Relaxed crystal structures

LaFe2SbO6 (Cmc21), relaxed in r2SCAN+U:
{"group": "Cmc2_1", "cell": {"a": 7.821, "b": 7.875, "c": 8.023}, "sites": [["La", "4a", 0, 1.0207, 0.26], ["Sb", "4a", 0, 0.5639, 0.3145], ["Fe", "8b", 0.2627, 0.2431, 1.0122], ["O", "4a", 0, 0.2959, 0.0252], ["O", "4a", 0, 0.7246, 0.9533], ["O", "8b", 0.2016, 0.0001, 1.0013], ["O", "8b", 0.3056, 0.2382, 0.2567]]}

LiFe2SbO6 (Cmc21), relaxed in r2SCAN+U:
{"group": "Cmc2_1", "cell": {"a": 8.682, "b": 5.32, "c": 9.153}, "sites": [["Li", "4a", 0, 0.7256, 0.085], ["Sb", "4a", 0, 0.6539, 0.3946], ["Fe", "8b", 0.3283, 0.6648, 0.1667], ["O", "4a", 0, 0.0604, 0.0336], ["O", "4a", 0, 0.3283, 0.2908], ["O", "8b", 0.3375, 0.9679, 0.0355], ["O", "8b", 0.3476, 0.3195, 0.2623]]}

PbFe2TeO6 (Cmc21), relaxed in r2SCAN+U:
{"group": "Cmc2_1", "cell": {"a": 7.498, "b": 7.456, "c": 9.591}, "sites": [["Pb", "4a", 0, 0.7859, 0.78], ["Te", "4a", 0, 0.3164, 0.7924], ["Fe", "8b", 0.2455, 0.0163, 0.0065], ["O", "4a", 0, 0.9645, -0.0136], ["O", "4a", 0, 0.5237, 0.9209], ["O", "8b", 0.2126, 0.2627, -0.0659], ["O", "8b", 0.3083, 0.0347, 0.196]]}

PbFe2TeO6 (Cmc21), relaxed in r2SCAN+U:
{"group": "Cmc2_1", "cell": {"a": 7.451, "b": 7.692, "c": 9.317}, "sites": [["Pb", "4a", 0, 0.0241, 0.765], ["Te", "4a", 0, 0.5714, 0.8059], ["Fe", "8b", 0.2322, 0.2711, 0.0052], ["O", "4a", 0, 0.2302, 0.9372], ["O", "4a", 0, 0.7788, 0.9362], ["O", "8b", 0.2114, 0.5195, 0.9479], ["O", "8b", 0.2002, 0.2824, 0.2055]]}

BaFe2TeO6 (Cmc21), relaxed in r2SCAN:
{"group": "Cmc2_1", "cell": {"a": 7.645, "b": 8.003, "c": 8.639}, "sites": [["Ba", "4a", 0, 0.0125, 0.745], ["Te", "4a", 0, 0.5754, 0.8381], ["Fe", "8b", 0.2265, 0.2693, 0.017], ["O", "4a", 0, 0.2286, 0.963], ["O", "4a", 0, 0.7659, 0.9832], ["O", "8b", 0.214, 0.5133, 0.9814], ["O", "8b", 0.1977, 0.2755, 0.2379]]}

SrFe2TeO6 (Cmc21), relaxed in r2SCAN:
{"group": "Cmc2_1", "cell": {"a": 7.404, "b": 7.482, "c": 9.493}, "sites": [["Sr", "4a", 0, 0.7866, 0.765], ["Te", "4a", 0, 0.3173, 0.7978], ["Fe", "8b", 0.2456, 0.0183, 0.006], ["O", "4a", 0, 0.9763, 0.9966], ["O", "4a", 0, 0.5253, 0.9225], ["O", "8b", 0.2126, 0.265, 0.9389], ["O", "8b", 0.3016, 0.0332, 0.1995]]}

LaFe2SbO6 (Cmc21), relaxed in r2SCAN:
{"group": "Cmc2_1", "cell": {"a": 7.713, "b": 7.894, "c": 8.114}, "sites": [["La", "4a", 0, 0.7538, 0.765], ["Sb", "4a", 0, 0.3096, 0.8171], ["Fe", "8b", 0.2359, 0.0025, 0.014], ["O", "4a", 0, 0.9469, 0.988], ["O", "4a", 0, 0.5234, 0.9683], ["O", "8b", 0.189, 0.2504, 0.999], ["O", "8b", 0.2654, 0.0186, 0.2497]]}

CaFe2TeO6 (Cmc21), relaxed in r2SCAN+U:
{"group": "Cmc2_1", "cell": {"a": 7.508, "b": 7.67, "c": 8.886}, "sites": [["Ca", "4a", 0, -0.0049, 0.765], ["Te", "4a", 0, 0.5699, 0.7936], ["Fe", "8b", 0.2282, 0.2612, -0.0117], ["O", "4a", 0, 0.2243, 0.9158], ["O", "4a", 0, 0.7662, 0.9428], ["O", "8b", 0.2178, 0.5099, 0.9334], ["O", "8b", 0.1906, 0.2649, 0.1997]]}

BaFe2TeO6 (Cmc21), relaxed in r2SCAN:
{"group": "Cmc2_1", "cell": {"a": 7.519, "b": 7.639, "c": 9.465}, "sites": [["Ba", "4a", 0, 0.7801, 0.755], ["Te", "4a", 0, 0.3155, 0.8073], ["Fe", "8b", 0.2447, 0.0155, 0.012], ["O", "4a", 0, 0.9772, 1.0082], ["O", "4a", 0, 0.5174, 0.9327], ["O", "8b", 0.2106, 0.2624, 0.9503], ["O", "8b", 0.3077, 0.0379, 0.2045]]}

BiFe2AsO6 (Cmc21), relaxed in r2SCAN+U:
{"group": "Cmc2_1", "cell": {"a": 7.431, "b": 7.741, "c": 9.353}, "sites": [["Bi", "4a", 0, 0.023, 0.785], ["As", "4a", 0, 0.5968, 0.749], ["Fe", "8b", 0.2351, 0.264, -0.0204], ["O", "4a", 0, 0.2728, 0.8977], ["O", "4a", 0, 0.7289, 0.9108], ["O", "8b", 0.2867, 0.5077, 0.9395], ["O", "8b", 0.1871, 0.2771, 0.1799]]}

BiFe2SbO6 (Cmc21), relaxed in r2SCAN+U:
{"group": "Cmc2_1", "cell": {"a": 7.441, "b": 7.71, "c": 9.475}, "sites": [["Bi", "4a", 0, 0.0218, 0.785], ["Sb", "4a", 0, 0.5668, 0.7573], ["Fe", "8b", 0.2395, 0.2632, -0.0152], ["O", "4a", 0, 0.2633, 0.9087], ["O", "4a", 0, 0.7412, 0.9178], ["O", "8b", 0.269, 0.509, 0.9277], ["O", "8b", 0.2033, 0.2787, 0.1802]]}

BiFe2SbO6 (Cmc21), relaxed in r2SCAN:
{"group": "Cmc2_1", "cell": {"a": 7.409, "b": 7.673, "c": 9.496}, "sites": [["Bi", "4a", 0, 0.0201, 0.785], ["Sb", "4a", 0, 0.5655, 0.76], ["Fe", "8b", 0.2388, 0.2642, 0.9856], ["O", "4a", 0, 0.2617, 0.9112], ["O", "4a", 0, 0.7453, 0.9173], ["O", "8b", 0.265, 0.5097, 0.9267], ["O", "8b", 0.2036, 0.2794, 0.1796]]}

BiFe2SbO6 (Cmc21), relaxed in r2SCAN+U:
{"group": "Cmc2_1", "cell": {"a": 7.566, "b": 7.384, "c": 9.746}, "sites": [["Bi", "4a", 0, 0.7779, 0.8], ["Sb", "4a", 0, 0.3111, 0.7665], ["Fe", "8b", 0.2498, 0.0125, -0.002], ["O", "4a", 0, 0.9841, 0.9646], ["O", "4a", 0, 0.512, 0.9133], ["O", "8b", 0.2434, 0.2595, 0.9213], ["O", "8b", 0.3051, 0.0255, 0.1837]]}

BiFe2SbO6 (R3), relaxed in r2SCAN+U:
{"group": "R3", "cell": {"a": 5.616, "c": 14.133}, "sites": [["Bi", "3a", 0, 0, 0], ["Sb", "3a", 0, 0, 0.5106], ["Fe", "3a", 0, 0, 0.2116], ["Fe", "3a", 0, 0, 0.7194], ["O", "9b", 0.4667, 0.0245, 0.9414], ["O", "9b", 0.9805, 0.5321, 0.4443]]}

BiFe2SbO6 (Cm), relaxed in r2SCAN+U:
{"group": "Cm", "cell": {"a": 7.344, "b": 7.574, "c": 4.853, "beta": 92.47}, "sites": [["Bi", "2a", 0.202, 0, 0.6], ["Sb", "2a", 0.6655, 0, 0.5389], ["Fe", "4b", 0.9766, 0.2492, 1.0014], ["O", "2a", 0.0136, 0, 0.9449], ["O", "2a", 0.4699, 0, 0.834], ["O", "4b", 0.7258, 0.2373, 0.8428], ["O", "4b", 0.9917, 0.3066, 0.3745]]}
